Relaxed point defects in Hf4InN (P2/m)

Each is one defect in a periodic cell, named by the atoms that it adds and removes. Nearby atoms may have rearranged, and its site needn't be the most stable one. Unless it was free, the lattice is the bulk crystal's, which may come from another functional.

One Hf vacancy (Hf47In12N12), relaxed in r2SCAN:
71
Lattice="10.8362 0 -0.0323 -16.2543 -9.6822 0.0484 -19.7641 -19.3644 -12.8006" pbc="T T T"
Hf -30.586 -25.815 -12.755
Hf -25.171 -25.825 -12.775
Hf -25.168 -22.596 -12.771
Hf -19.753 -22.586 -12.791
Hf -14.336 -19.364 -12.801
Hf -19.726 -19.364 -12.718
N -26.951 -25.82 -11.465
N -21.531 -25.816 -11.507
N -21.533 -22.591 -11.481
N -16.113 -22.595 -11.523
N -16.111 -19.364 -11.517
N -10.73 -19.364 -11.494
Hf -25.942 -24.2 -10.251
Hf -20.524 -24.211 -10.267
Hf -20.526 -21.001 -10.306
Hf -15.095 -20.987 -10.295
Hf -15.095 -17.742 -10.295
Hf -9.69 -17.728 -10.338
Hf -23.194 -22.593 -10.065
Hf -17.775 -22.585 -10.112
Hf -17.765 -19.364 -10.133
Hf -12.398 -19.364 -10.129
Hf -12.358 -16.136 -10.097
Hf -6.938 -16.144 -10.144
In -17.056 -20.982 -7.671
In -22.361 -20.932 -7.656
Hf -14.388 -19.364 -7.681
In -11.525 -17.797 -7.688
In -17.056 -17.747 -7.671
Hf -14.359 -16.13 -7.691
Hf -8.935 -16.112 -7.704
In -11.588 -14.522 -7.678
In -6.17 -14.525 -7.694
Hf -8.941 -12.916 -7.707
Hf -3.517 -12.935 -7.72
In -13.601 -11.279 -5.153
In -2.765 -8.085 -5.185
Hf -21.642 -16.153 -5.063
Hf -16.255 -16.152 -5.082
In -19.019 -14.51 -5.095
In -13.601 -14.537 -5.111
Hf -16.224 -12.893 -5.08
Hf -10.837 -12.895 -5.098
In -8.181 -11.299 -5.13
Hf -10.816 -9.682 -5.078
Hf -5.39 -9.682 -5.103
In -8.181 -8.065 -5.13
Hf -18.253 -12.906 -2.653
Hf -12.839 -12.913 -2.679
Hf -12.852 -9.682 -2.704
Hf -7.427 -9.682 -2.693
Hf -7.417 -6.458 -2.686
Hf -2.003 -6.451 -2.711
Hf -15.504 -11.294 -2.48
Hf -10.097 -11.3 -2.489
Hf -10.097 -8.064 -2.489
Hf -4.667 -8.07 -2.513
Hf -4.669 -4.844 -2.51
Hf 0.749 -4.839 -2.526
N -14.505 -9.682 -1.252
N -9.077 -9.682 -1.261
N -9.075 -6.457 -1.262
N -3.654 -6.455 -1.276
N -3.656 -3.225 -1.278
N 1.764 -3.227 -1.292
Hf -13.505 -8.067 0.01
Hf -8.099 -8.073 0.021
Hf -8.105 -4.847 0.018
Hf -2.687 -4.835 0.001
Hf -2.681 -1.609 0.005
Hf 2.75 -1.616 -0.039
